Relaxed structures from a DFT study of the ligand transfer F* + Ga(CH3)3 → CH3* + GaF(CH3)2, which hands CH3 to a top Ga atom (originally bonded to 3 F and 2 O) on fluorinated β-Ga2O3(010), with 11.6 F per nm²

They can include metastable forms and reference structures, such as a clean host or a free molecule. Learned potentials proposed many of the starting structures, and made any amorphous part.

A slab (3 C, 32 F, 49 Ga, 9 H and 56 O atoms), relaxed in r2SCAN+rVV10 with the first 48 atoms held:
149
Lattice="11.595 0 0 -2.9132 11.8541 0 0 0 30" pbc="T T F"
F 0.421 1.846 6.002
F 6.207 1.847 6.006
F 2.45 10.017 6.001
F 8.243 10.016 6
F 1.438 5.93 6.186
F 7.235 5.929 6.186
F 4.337 5.929 6.371
F 10.134 5.93 6.371
Ga 0.072 5.023 7.224
Ga 5.868 5.022 7.224
Ga 2.802 6.839 7.224
Ga 8.6 6.838 7.224
F 1.545 0.019 7.572
F 7.342 0.02 7.572
Ga 1.18 1.976 7.566
Ga 6.975 1.976 7.567
O 1.456 3.825 7.609
F 4.438 3.794 7.647
O 7.253 3.825 7.608
F 10.237 3.793 7.646
O 1.418 8.035 7.608
O 7.216 8.034 7.609
F -1.565 8.067 7.646
F 4.232 8.066 7.645
Ga 1.692 9.885 7.566
Ga 7.489 9.884 7.566
F 1.327 11.842 7.574
F 7.126 11.844 7.573
O 0.003 5.939 8.832
O 2.871 5.923 8.832
O 5.801 5.938 8.832
O 8.669 5.922 8.832
O 2.711 2.022 8.922
O 8.508 2.022 8.923
Ga 2.882 4.02 8.894
Ga 8.68 4.019 8.893
Ga -0.009 7.841 8.893
Ga 5.79 7.84 8.894
O 0.161 9.838 8.921
O 5.959 9.839 8.92
Ga 4.268 1.071 9.055
Ga 10.066 1.071 9.054
O 0.104 1.823 9.086
O 5.9 1.823 9.087
O 2.77 10.037 9.085
O 8.567 10.038 9.085
Ga -1.396 10.79 9.053
Ga 4.402 10.79 9.053
Ga 5.77 4.833 10.302
Ga 2.91 7.016 10.316
Ga 8.705 7.004 10.327
O 4.157 3.962 10.367
O 9.941 3.986 10.406
Ga -0.049 4.866 10.353
O -1.277 7.875 10.381
O 4.505 7.91 10.365
O 7.336 3.845 10.463
O 1.534 3.853 10.471
O 1.336 8.008 10.475
O 7.133 8.016 10.464
O 4.257 0.062 10.59
O 10.072 0.058 10.586
Ga 1.335 1.859 10.559
Ga 7.147 1.868 10.561
Ga 1.532 10.003 10.562
Ga 7.333 10.003 10.557
O -1.389 11.803 10.588
O 4.415 11.806 10.579
O 5.834 5.886 11.823
Ga 2.97 4.084 11.862
O 0.056 5.844 11.926
O 2.805 5.991 11.859
O 8.589 6.001 11.872
Ga -0.104 7.764 11.901
Ga 5.684 7.792 11.873
O 2.792 2.091 12.006
O 8.605 2.074 11.978
Ga 8.78 4.084 11.968
O 0.094 9.776 11.983
O 5.884 9.779 11.982
Ga 4.373 1.083 12.128
Ga 10.171 1.079 12.128
O 5.978 1.943 12.082
O 0.175 1.97 12.079
O 2.711 9.917 12.076
O 8.513 9.896 12.07
Ga -1.477 10.774 12.126
Ga 4.317 10.795 12.122
O 4.214 4.114 13.339
Ga 5.86 4.847 13.325
O 7.378 3.892 13.445
Ga 2.811 7.002 13.388
Ga 8.635 6.99 13.41
O 4.447 7.746 13.361
O -1.34 7.779 13.368
Ga 7.302 1.94 13.549
O 9.913 4.17 13.502
Ga -0.027 4.831 13.495
O 7.064 7.948 13.516
O 1.277 7.97 13.529
Ga 7.239 9.94 13.545
O 1.493 0.013 13.619
O 4.329 0.005 13.632
O 7.274 0.026 13.615
Ga 1.462 1.914 13.556
O 1.584 3.918 13.561
Ga 1.438 9.952 13.555
O 7.236 11.833 13.614
F -0.04 2.069 14.782
F 5.686 2.142 14.843
O 8.712 2.096 14.847
Ga 3.119 3.98 14.815
F 5.882 5.924 14.824
Ga 5.562 7.899 14.842
F 3.012 9.711 14.797
O 5.817 9.746 14.843
F 8.795 9.711 14.803
O 2.891 2.15 14.916
F 2.831 5.91 14.894
F 0.181 6.017 14.894
Ga -0.275 7.918 14.891
O 0.02 9.763 14.856
F 8.664 6.061 14.959
Ga 4.273 0.908 15.237
Ga 10.082 0.914 15.209
Ga 8.888 3.975 15.213
Ga -1.379 10.945 15.221
Ga 4.444 10.952 15.204
H 6.57 3.728 16.041
F -2.901 11.831 16.096
F 2.909 11.822 16.068
F 10.398 3.978 16.186
F 2.904 0.011 16.274
F 5.797 11.842 16.277
F 4.058 4.228 16.385
F 4.909 7.708 16.461
F -0.975 7.815 16.493
C 7.404 4.129 16.62
H 7.359 5.182 16.879
H 7.776 3.469 17.403
H 4.146 1.793 17.733
H 5.904 1.467 17.78
Ga 5.407 3.981 17.87
C 5.104 2.088 18.178
H 5.298 6.475 18.194
C 5.312 5.623 18.871
H 5.015 1.882 19.246
H 4.401 5.631 19.471
H 6.172 5.699 19.538

A slab (3 C, 32 F, 49 Ga, 9 H and 56 O atoms), relaxed in r2SCAN+rVV10 with the first 48 atoms held:
149
Lattice="11.595 0 0 -2.9132 11.8541 0 0 0 30" pbc="T T F"
F 0.421 1.846 6.002
F 6.207 1.847 6.006
F 2.45 10.017 6.001
F 8.243 10.016 6
F 1.438 5.93 6.186
F 7.235 5.929 6.186
F 4.337 5.929 6.371
F 10.134 5.93 6.371
Ga 0.072 5.023 7.224
Ga 5.868 5.022 7.224
Ga 2.802 6.839 7.224
Ga 8.6 6.838 7.224
F 1.545 0.019 7.572
F 7.342 0.02 7.572
Ga 1.18 1.976 7.566
Ga 6.975 1.976 7.567
O 1.456 3.825 7.609
F 4.438 3.794 7.647
O 7.253 3.825 7.608
F 10.237 3.793 7.646
O 1.418 8.035 7.608
O 7.216 8.034 7.609
F -1.565 8.067 7.646
F 4.232 8.066 7.645
Ga 1.692 9.885 7.566
Ga 7.489 9.884 7.566
F 1.327 11.842 7.574
F 7.126 11.844 7.573
O 0.003 5.939 8.832
O 2.871 5.923 8.832
O 5.801 5.938 8.832
O 8.669 5.922 8.832
O 2.711 2.022 8.922
O 8.508 2.022 8.923
Ga 2.882 4.02 8.894
Ga 8.68 4.019 8.893
Ga -0.009 7.841 8.893
Ga 5.79 7.84 8.894
O 0.161 9.838 8.921
O 5.959 9.839 8.92
Ga 4.268 1.071 9.055
Ga 10.066 1.071 9.054
O 0.104 1.823 9.086
O 5.9 1.823 9.087
O 2.77 10.037 9.085
O 8.567 10.038 9.085
Ga -1.396 10.79 9.053
Ga 4.402 10.79 9.053
Ga -0.031 4.841 10.314
Ga 5.752 4.859 10.343
Ga 2.907 7.008 10.323
Ga 8.709 7.011 10.319
O 4.146 3.982 10.406
O 9.952 3.968 10.375
O -1.289 7.899 10.371
O 4.519 7.88 10.375
O 1.539 3.849 10.469
O 7.331 3.853 10.472
O 1.333 8.011 10.464
O 7.134 8.007 10.471
O 4.271 0.058 10.586
O 10.059 0.063 10.588
Ga 1.345 1.87 10.562
Ga 7.135 1.861 10.559
Ga 1.532 10 10.555
Ga 7.332 10.005 10.559
O -1.385 11.808 10.581
O 4.404 11.802 10.586
O 0.043 5.875 11.848
Ga 8.77 4.083 11.883
O 5.845 5.846 11.91
O 2.8 6.002 11.87
O 8.598 5.991 11.861
Ga -0.115 7.785 11.885
Ga 5.699 7.769 11.888
O 2.801 2.082 11.985
O 8.585 2.09 11.986
Ga 2.983 4.087 11.957
O 0.084 9.778 11.976
O 5.893 9.778 11.974
Ga 4.367 1.082 12.124
Ga 10.165 1.089 12.125
O 0.177 1.955 12.082
O 5.964 1.977 12.08
O 2.711 9.883 12.066
O 8.512 9.906 12.072
Ga -1.481 10.79 12.121
Ga 4.314 10.765 12.117
O 9.995 4.119 13.371
Ga 0.043 4.848 13.366
Ga 2.837 7.022 13.391
Ga 8.614 6.995 13.395
O -1.349 7.75 13.372
O 4.464 7.794 13.352
Ga 7.258 1.908 13.547
O 1.587 3.902 13.483
O 4.117 4.18 13.514
Ga 5.784 4.833 13.466
O 1.258 7.954 13.513
O 7.075 7.971 13.52
Ga 1.431 9.933 13.542
Ga 7.236 9.952 13.545
O 1.47 0.019 13.619
O 7.27 0.003 13.606
Ga 1.482 1.926 13.558
O 7.378 3.912 13.565
O 1.435 11.825 13.602
O 7.222 11.85 13.615
F -0.098 2.143 14.821
O 2.933 2.094 14.832
F 5.744 2.071 14.808
O 8.684 2.103 14.839
F 0.105 5.935 14.847
O 0.007 9.75 14.839
F 3 9.705 14.8
F 8.791 9.722 14.817
O 5.82 9.764 14.849
Ga 8.91 3.96 14.878
F 8.613 5.934 14.891
F 5.962 6.01 14.879
F 2.895 6.108 14.944
Ga -0.247 7.896 14.87
Ga 5.541 7.921 14.865
Ga 2.973 3.997 15.101
Ga 4.278 0.888 15.198
Ga 10.068 0.911 15.216
Ga -1.375 10.948 15.213
Ga 4.424 10.947 15.209
F 0 0.005 16.089
F 2.889 11.816 16.092
F 4.692 4.075 16.185
F 8.693 0.011 16.27
F -0.021 11.841 16.275
H 0.81 4.014 16.492
F 9.574 4.09 16.496
F -0.873 7.737 16.496
F 4.878 7.794 16.49
C 1.863 4.185 16.725
H 1.933 5.176 17.175
H 2.098 3.403 17.464
H 5.478 1.725 17.916
H 3.712 1.504 17.95
Ga 4.344 3.959 18.028
H 4.148 6.452 18.056
C 4.547 2.068 18.373
C 4.265 5.697 18.831
H 4.588 1.844 19.439
H 5.192 5.891 19.373
H 3.437 5.745 19.539

A slab (3 C, 32 F, 49 Ga, 9 H and 56 O atoms), relaxed in r2SCAN+rVV10 with the first 48 atoms held:
149
Lattice="11.595 0 0 -2.9132 11.8541 0 0 0 30" pbc="T T F"
F 0.421 1.846 6.002
F 6.207 1.847 6.006
F 2.45 10.017 6.001
F 8.243 10.016 6
F 1.438 5.93 6.186
F 7.235 5.929 6.186
F 4.337 5.929 6.371
F 10.134 5.93 6.371
Ga 0.072 5.023 7.224
Ga 5.868 5.022 7.224
Ga 2.802 6.839 7.224
Ga 8.6 6.838 7.224
F 1.545 0.019 7.572
F 7.342 0.02 7.572
Ga 1.18 1.976 7.566
Ga 6.975 1.976 7.567
O 1.456 3.825 7.609
F 4.438 3.794 7.647
O 7.253 3.825 7.608
F 10.237 3.793 7.646
O 1.418 8.035 7.608
O 7.216 8.034 7.609
F -1.565 8.067 7.646
F 4.232 8.066 7.645
Ga 1.692 9.885 7.566
Ga 7.489 9.884 7.566
F 1.327 11.842 7.574
F 7.126 11.844 7.573
O 0.003 5.939 8.832
O 2.871 5.923 8.832
O 5.801 5.938 8.832
O 8.669 5.922 8.832
O 2.711 2.022 8.922
O 8.508 2.022 8.923
Ga 2.882 4.02 8.894
Ga 8.68 4.019 8.893
Ga -0.009 7.841 8.893
Ga 5.79 7.84 8.894
O 0.161 9.838 8.921
O 5.959 9.839 8.92
Ga 4.268 1.071 9.055
Ga 10.066 1.071 9.054
O 0.104 1.823 9.086
O 5.9 1.823 9.087
O 2.77 10.037 9.085
O 8.567 10.038 9.085
Ga -1.396 10.79 9.053
Ga 4.402 10.79 9.053
Ga -0.043 4.848 10.317
Ga 5.767 4.833 10.305
Ga 2.902 7.025 10.308
Ga 8.717 7.017 10.313
O 4.157 3.963 10.369
O 9.956 3.956 10.372
O -1.281 7.908 10.372
O 4.512 7.897 10.369
O 7.33 3.826 10.47
O 1.536 3.852 10.462
O 1.344 8.038 10.473
O 7.132 8.008 10.46
O 10.068 0.049 10.578
O 4.257 0.093 10.623
Ga 7.134 1.831 10.575
Ga 1.344 1.858 10.56
Ga 1.534 10.037 10.576
Ga 7.327 9.999 10.556
O -1.399 11.806 10.579
O 4.417 11.773 10.614
O 0.066 5.901 11.833
O 8.618 5.968 11.83
Ga 8.778 4.047 11.89
Ga 2.97 4.086 11.865
O 5.855 5.848 11.851
O 2.816 6.005 11.851
Ga -0.1 7.821 11.892
Ga 5.697 7.764 11.863
O 2.785 2.091 12.009
O 8.59 2.058 11.986
O 0.083 9.804 11.989
O 5.88 9.761 12.011
Ga 10.163 1.068 12.116
O 5.991 1.899 12.107
O 0.16 1.976 12.068
O 8.511 9.871 12.063
O 2.676 9.971 12.11
Ga -1.494 10.786 12.118
Ga 4.356 1.074 12.223
Ga 4.313 10.79 12.199
Ga 5.876 4.785 13.349
O 4.212 4.118 13.354
O 10.026 4.144 13.368
Ga 0.045 4.915 13.371
Ga 8.644 6.948 13.369
Ga 2.798 7.053 13.356
O -1.338 7.724 13.373
O 4.46 7.732 13.357
O 7.459 3.918 13.489
O 1.6 3.963 13.473
O 7.076 7.883 13.467
O 1.242 7.967 13.514
Ga 7.245 9.921 13.539
O 1.422 0.017 13.602
Ga 7.247 1.849 13.614
Ga 1.422 1.92 13.552
Ga 1.426 10.038 13.622
O 7.214 11.822 13.592
O 4.279 0.094 13.797
O 4.381 11.782 13.768
F 5.785 2.23 14.747
F 2.955 9.704 14.742
O 8.702 2.115 14.828
F -0.109 2.176 14.793
Ga 3.067 4.006 14.799
Ga 5.615 7.811 14.794
F 8.77 9.648 14.791
O -0.025 9.765 14.838
O 2.75 2.206 14.913
Ga 8.943 3.955 14.874
F 0.115 5.938 14.888
F 5.901 5.871 14.864
F 8.575 5.933 14.891
F 2.784 5.962 14.861
Ga -0.251 7.92 14.879
O 5.927 9.614 14.921
Ga 10.086 0.918 15.192
Ga -1.462 10.922 15.201
Ga 4.572 10.796 15.374
Ga 4.101 1.019 15.484
F 8.604 11.83 16.034
F 2.496 -0.001 16.349
F 5.988 11.852 16.266
F 3.886 4.339 16.403
F 4.77 7.502 16.388
F 9.573 4.13 16.495
F -0.893 7.735 16.494
F 3.765 10.737 16.916
C 4.898 1.135 17.239
H 5.952 1.389 17.197
Ga 4.334 5.936 17.624
H 4.341 1.928 17.743
H 6.303 4.381 17.654
H 1.806 5.858 17.696
H 4.763 0.199 17.773
H 6.859 6.061 17.752
H 2.406 7.526 17.789
C 6.109 5.355 18.107
C 2.567 6.504 18.136
H 6.215 5.259 19.187
H 2.446 6.486 19.219

A slab (1 C, 31 F, 48 Ga, 3 H and 56 O atoms), relaxed in r2SCAN+rVV10 with the first 48 atoms held:
139
Lattice="11.595 0 0 -2.9132 11.8541 0 0 0 30" pbc="T T F"
F 0.421 1.846 6.002
F 6.207 1.847 6.006
F 2.45 10.017 6.001
F 8.243 10.016 6
F 1.438 5.93 6.186
F 7.235 5.929 6.186
F 4.337 5.929 6.371
F 10.134 5.93 6.371
Ga 0.072 5.023 7.224
Ga 5.868 5.022 7.224
Ga 2.802 6.839 7.224
Ga 8.6 6.838 7.224
F 1.545 0.019 7.572
F 7.342 0.02 7.572
Ga 1.18 1.976 7.566
Ga 6.975 1.976 7.567
O 1.456 3.825 7.609
F 4.438 3.794 7.647
O 7.253 3.825 7.608
F 10.237 3.793 7.646
O 1.418 8.035 7.608
O 7.216 8.034 7.609
F -1.565 8.067 7.646
F 4.232 8.066 7.645
Ga 1.692 9.885 7.566
Ga 7.489 9.884 7.566
F 1.327 11.842 7.574
F 7.126 11.844 7.573
O 0.003 5.939 8.832
O 2.871 5.923 8.832
O 5.801 5.938 8.832
O 8.669 5.922 8.832
O 2.711 2.022 8.922
O 8.508 2.022 8.923
Ga 2.882 4.02 8.894
Ga 8.68 4.019 8.893
Ga -0.009 7.841 8.893
Ga 5.79 7.84 8.894
O 0.161 9.838 8.921
O 5.959 9.839 8.92
Ga 4.268 1.071 9.055
Ga 10.066 1.071 9.054
O 0.104 1.823 9.086
O 5.9 1.823 9.087
O 2.77 10.037 9.085
O 8.567 10.038 9.085
Ga -1.396 10.79 9.053
Ga 4.402 10.79 9.053
Ga -0.042 4.844 10.308
Ga 5.776 4.843 10.31
Ga 2.906 7.02 10.324
Ga 8.72 7.017 10.318
O 1.539 3.846 10.45
O 4.167 3.965 10.353
O 9.956 3.962 10.37
O -1.279 7.915 10.372
O 4.517 7.889 10.383
O 7.334 3.836 10.465
O 1.351 8.04 10.48
O 7.135 8.004 10.464
O 10.067 0.045 10.578
O 4.259 0.096 10.635
Ga 1.345 1.845 10.556
Ga 7.131 1.839 10.571
Ga 1.536 10.04 10.585
Ga 7.331 9.993 10.559
O -1.391 11.797 10.584
O 4.417 11.784 10.593
Ga 2.976 4.078 11.819
O 0.072 5.913 11.811
O 8.621 5.984 11.847
Ga 8.773 4.06 11.886
O 5.864 5.851 11.856
O 2.823 5.998 11.878
Ga -0.093 7.827 11.89
Ga 5.702 7.764 11.891
O 2.79 2.086 12.023
O 8.592 2.07 11.971
O 0.095 9.796 12.011
O 5.887 9.752 11.995
Ga 10.151 1.066 12.117
O 5.98 1.928 12.093
O 0.159 1.957 12.054
O 8.516 9.869 12.071
O 2.675 9.986 12.126
Ga -1.486 10.776 12.125
Ga 4.327 10.783 12.155
Ga 4.367 1.067 12.251
O 4.23 4.101 13.325
O 1.56 3.966 13.385
O 10.027 4.126 13.351
Ga 5.889 4.814 13.372
Ga 0.013 4.945 13.35
Ga 2.83 7.017 13.414
Ga 8.639 6.968 13.393
O -1.313 7.696 13.381
O 4.479 7.697 13.393
Ga 1.4 1.901 13.539
O 7.46 3.915 13.488
O 7.074 7.902 13.52
O 1.464 0.015 13.608
Ga 7.254 1.873 13.588
O 1.284 7.94 13.558
Ga 7.248 9.93 13.551
O 7.245 11.833 13.6
Ga 1.469 10.054 13.668
O 4.418 11.827 13.658
O 4.314 0.126 13.864
Ga 2.972 3.995 14.639
F 5.794 2.229 14.749
O 8.706 2.103 14.83
F -0.103 2.179 14.775
F 3.02 9.673 14.754
F 8.798 9.676 14.791
O 0.007 9.753 14.846
Ga 8.964 3.941 14.875
F 0.179 5.919 14.885
F 5.878 5.852 14.885
F 8.588 5.905 14.886
Ga -0.227 7.911 14.888
Ga 5.59 7.851 14.886
O 5.883 9.687 14.871
O 2.723 2.259 14.96
F 2.887 5.821 14.98
Ga 10.096 0.913 15.211
Ga -1.415 10.932 15.216
Ga 4.554 10.896 15.284
Ga 4.202 1.087 15.563
F 11.566 0.004 16.04
F 5.998 11.823 16.283
F -0.316 11.852 16.328
F 9.724 4.102 16.438
F 4.826 7.653 16.444
F 3.347 11.599 16.357
F -0.946 7.712 16.462
C 4.608 1.706 17.358
H 5.605 2.137 17.394
H 3.854 2.439 17.651
H 4.553 0.858 18.035

A molecule (2 C, 1 F, 1 Ga and 6 H atoms), relaxed in r2SCAN+rVV10:
10
pbc="F F F"
F -0.416 -1.443 -1.64
Ga -0.084 -0.291 -0.337
C 1.754 -0.418 0.259
H 2.419 -0.334 -0.601
H 2.015 0.345 0.99
H 1.918 -1.402 0.702
C -1.66 0.743 0.104
H -2.021 1.249 -0.794
H -2.45 0.067 0.436
H -1.476 1.483 0.881

A slab (3 C, 32 F, 49 Ga, 9 H and 56 O atoms), relaxed in r2SCAN+rVV10 with the first 48 atoms held:
149
Lattice="11.595 0 0 -2.9132 11.8541 0 0 0 27.5" pbc="T T F"
F 0.421 1.846 6.002
F 6.207 1.847 6.006
F 2.45 10.017 6.001
F 8.243 10.016 6
F 1.438 5.93 6.186
F 7.235 5.929 6.186
F 4.337 5.929 6.371
F 10.134 5.93 6.371
Ga 0.072 5.023 7.224
Ga 5.868 5.022 7.224
Ga 2.802 6.839 7.224
Ga 8.6 6.838 7.224
F 1.545 0.019 7.572
F 7.342 0.02 7.572
Ga 1.18 1.976 7.566
Ga 6.975 1.976 7.567
O 1.456 3.825 7.609
F 4.438 3.794 7.647
O 7.253 3.825 7.608
F 10.237 3.793 7.646
O 1.418 8.035 7.608
O 7.216 8.034 7.609
F -1.565 8.067 7.646
F 4.232 8.066 7.645
Ga 1.692 9.885 7.566
Ga 7.489 9.884 7.566
F 1.327 11.842 7.574
F 7.126 11.844 7.573
O 0.003 5.939 8.832
O 2.871 5.923 8.832
O 5.801 5.938 8.832
O 8.669 5.922 8.832
O 2.711 2.022 8.922
O 8.508 2.022 8.923
Ga 2.882 4.02 8.894
Ga 8.68 4.019 8.893
Ga -0.009 7.841 8.893
Ga 5.79 7.84 8.894
O 0.161 9.838 8.921
O 5.959 9.839 8.92
Ga 4.268 1.071 9.055
Ga 10.066 1.071 9.054
O 0.104 1.823 9.086
O 5.9 1.823 9.087
O 2.77 10.037 9.085
O 8.567 10.038 9.085
Ga -1.396 10.79 9.053
Ga 4.402 10.79 9.053
Ga 5.77 4.833 10.302
Ga 2.91 7.016 10.316
Ga 8.705 7.004 10.327
O 4.157 3.962 10.367
O 9.941 3.986 10.406
Ga -0.049 4.866 10.353
O -1.277 7.875 10.381
O 4.505 7.91 10.366
O 7.336 3.845 10.463
O 1.534 3.853 10.471
O 1.336 8.008 10.475
O 7.133 8.016 10.464
O 4.257 0.062 10.59
O 10.072 0.058 10.586
Ga 1.335 1.859 10.559
Ga 7.147 1.868 10.561
Ga 1.532 10.003 10.561
Ga 7.333 10.003 10.557
O -1.389 11.803 10.588
O 4.415 11.806 10.579
O 5.834 5.886 11.823
Ga 2.97 4.084 11.862
O 0.056 5.844 11.925
O 2.805 5.992 11.859
O 8.59 6.001 11.872
Ga -0.104 7.764 11.901
Ga 5.684 7.791 11.873
O 2.792 2.091 12.006
O 8.605 2.074 11.979
Ga 8.78 4.084 11.968
O 0.094 9.776 11.983
O 5.884 9.779 11.982
Ga 4.373 1.083 12.128
Ga 10.172 1.079 12.128
O 5.978 1.943 12.082
O 0.175 1.97 12.079
O 2.71 9.917 12.076
O 8.513 9.896 12.071
Ga -1.477 10.774 12.126
Ga 4.317 10.795 12.122
O 4.214 4.115 13.339
Ga 5.86 4.847 13.324
O 7.378 3.892 13.446
Ga 2.811 7.002 13.389
Ga 8.635 6.99 13.41
O 4.447 7.745 13.361
O -1.34 7.779 13.368
Ga 7.303 1.94 13.549
O 9.914 4.169 13.502
Ga -0.027 4.831 13.494
O 7.064 7.948 13.516
O 1.276 7.97 13.529
Ga 7.239 9.94 13.544
O 1.493 0.013 13.619
O 4.328 0.005 13.632
O 7.275 0.026 13.615
Ga 1.462 1.913 13.556
O 1.585 3.917 13.56
Ga 1.438 9.952 13.555
O 7.235 11.834 13.614
F -0.04 2.07 14.782
F 5.686 2.141 14.843
O 8.712 2.097 14.848
Ga 3.119 3.98 14.815
F 5.882 5.924 14.824
Ga 5.563 7.898 14.842
F 3.013 9.709 14.796
O 5.817 9.746 14.843
F 8.795 9.711 14.803
O 2.891 2.15 14.916
F 2.827 5.909 14.895
F 0.178 6.016 14.894
Ga -0.275 7.918 14.89
O 0.02 9.763 14.856
F 8.665 6.061 14.958
Ga 4.273 0.907 15.238
Ga 10.082 0.915 15.209
Ga 8.887 3.976 15.214
Ga -1.38 10.944 15.221
Ga 4.444 10.951 15.204
H 6.571 3.718 16.042
F -2.902 11.832 16.096
F 2.909 11.819 16.067
F 10.396 3.978 16.187
F 2.902 0.011 16.274
F 5.796 11.842 16.277
F 4.059 4.231 16.383
F 4.913 7.707 16.462
F -0.976 7.815 16.492
C 7.401 4.132 16.619
H 7.348 5.186 16.868
H 7.779 3.481 17.408
H 4.146 1.797 17.72
H 5.904 1.47 17.76
Ga 5.408 3.982 17.868
C 5.105 2.087 18.166
H 5.29 6.475 18.202
C 5.31 5.62 18.876
H 5.019 1.869 19.233
H 4.4 5.621 19.479
H 6.171 5.697 19.54

A slab (3 C, 32 F, 49 Ga, 9 H and 56 O atoms), relaxed in r2SCAN+rVV10 with the first 48 atoms held:
149
Lattice="11.595 0 0 -2.9132 11.8541 0 0 0 27.5" pbc="T T F"
F 0.421 1.846 6.002
F 6.207 1.847 6.006
F 2.45 10.017 6.001
F 8.243 10.016 6
F 1.438 5.93 6.186
F 7.235 5.929 6.186
F 4.337 5.929 6.371
F 10.134 5.93 6.371
Ga 0.072 5.023 7.224
Ga 5.868 5.022 7.224
Ga 2.802 6.839 7.224
Ga 8.6 6.838 7.224
F 1.545 0.019 7.572
F 7.342 0.02 7.572
Ga 1.18 1.976 7.566
Ga 6.975 1.976 7.567
O 1.456 3.825 7.609
F 4.438 3.794 7.647
O 7.253 3.825 7.608
F 10.237 3.793 7.646
O 1.418 8.035 7.608
O 7.216 8.034 7.609
F -1.565 8.067 7.646
F 4.232 8.066 7.645
Ga 1.692 9.885 7.566
Ga 7.489 9.884 7.566
F 1.327 11.842 7.574
F 7.126 11.844 7.573
O 0.003 5.939 8.832
O 2.871 5.923 8.832
O 5.801 5.938 8.832
O 8.669 5.922 8.832
O 2.711 2.022 8.922
O 8.508 2.022 8.923
Ga 2.882 4.02 8.894
Ga 8.68 4.019 8.893
Ga -0.009 7.841 8.893
Ga 5.79 7.84 8.894
O 0.161 9.838 8.921
O 5.959 9.839 8.92
Ga 4.268 1.071 9.055
Ga 10.066 1.071 9.054
O 0.104 1.823 9.086
O 5.9 1.823 9.087
O 2.77 10.037 9.085
O 8.567 10.038 9.085
Ga -1.396 10.79 9.053
Ga 4.402 10.79 9.053
Ga -0.032 4.841 10.313
Ga 5.752 4.859 10.343
Ga 2.907 7.007 10.323
Ga 8.709 7.01 10.319
O 4.146 3.982 10.406
O 9.952 3.968 10.375
O -1.289 7.899 10.371
O 4.519 7.88 10.375
O 1.539 3.849 10.469
O 7.331 3.853 10.471
O 1.333 8.011 10.464
O 7.134 8.007 10.471
O 4.271 0.058 10.586
O 10.059 0.063 10.588
Ga 1.345 1.87 10.562
Ga 7.135 1.861 10.559
Ga 1.532 10 10.555
Ga 7.331 10.005 10.559
O -1.385 11.808 10.581
O 4.404 11.802 10.586
O 0.044 5.875 11.847
Ga 8.769 4.083 11.884
O 5.845 5.846 11.91
O 2.8 6.002 11.87
O 8.598 5.991 11.861
Ga -0.115 7.785 11.885
Ga 5.699 7.769 11.888
O 2.801 2.082 11.986
O 8.585 2.09 11.985
Ga 2.983 4.087 11.958
O 0.084 9.778 11.975
O 5.893 9.778 11.974
Ga 4.367 1.082 12.124
Ga 10.165 1.089 12.125
O 0.177 1.955 12.082
O 5.964 1.977 12.08
O 2.711 9.883 12.066
O 8.512 9.906 12.072
Ga -1.481 10.791 12.121
Ga 4.314 10.765 12.117
O 9.996 4.118 13.369
Ga 0.044 4.847 13.365
Ga 2.837 7.023 13.39
Ga 8.614 6.995 13.396
O -1.349 7.749 13.372
O 4.464 7.795 13.352
Ga 7.257 1.908 13.547
O 1.587 3.902 13.483
O 4.118 4.179 13.514
Ga 5.784 4.832 13.465
O 1.258 7.954 13.512
O 7.075 7.97 13.52
Ga 1.43 9.933 13.541
Ga 7.235 9.952 13.544
O 1.47 0.019 13.618
O 7.269 0.004 13.606
Ga 1.482 1.926 13.558
O 7.379 3.912 13.564
O 1.434 11.825 13.602
O 7.221 11.85 13.615
F -0.098 2.143 14.82
O 2.932 2.094 14.834
F 5.744 2.071 14.807
O 8.684 2.104 14.839
F 0.105 5.935 14.846
O 0.007 9.75 14.838
F 3 9.705 14.801
F 8.791 9.722 14.818
O 5.82 9.765 14.849
Ga 8.913 3.96 14.877
F 8.613 5.933 14.891
F 5.961 6.009 14.879
F 2.896 6.109 14.944
Ga -0.246 7.896 14.87
Ga 5.54 7.921 14.865
Ga 2.975 3.996 15.101
Ga 4.277 0.888 15.198
Ga 10.068 0.911 15.216
Ga -1.376 10.947 15.212
Ga 4.424 10.947 15.209
F -0.002 0.005 16.089
F 2.887 11.818 16.093
F 4.693 4.068 16.188
F 8.691 0.011 16.27
F -0.022 11.839 16.274
H 0.81 4.041 16.49
F 9.586 4.089 16.492
F -0.871 7.737 16.495
F 4.877 7.794 16.49
C 1.866 4.193 16.725
H 1.949 5.182 17.178
H 2.085 3.405 17.463
H 3.664 1.506 17.948
H 5.433 1.699 17.933
Ga 4.33 3.952 18.028
H 4.19 6.45 18.063
C 4.502 2.059 18.378
C 4.281 5.689 18.836
H 4.528 1.838 19.445
H 5.206 5.859 19.389
H 3.446 5.755 19.534
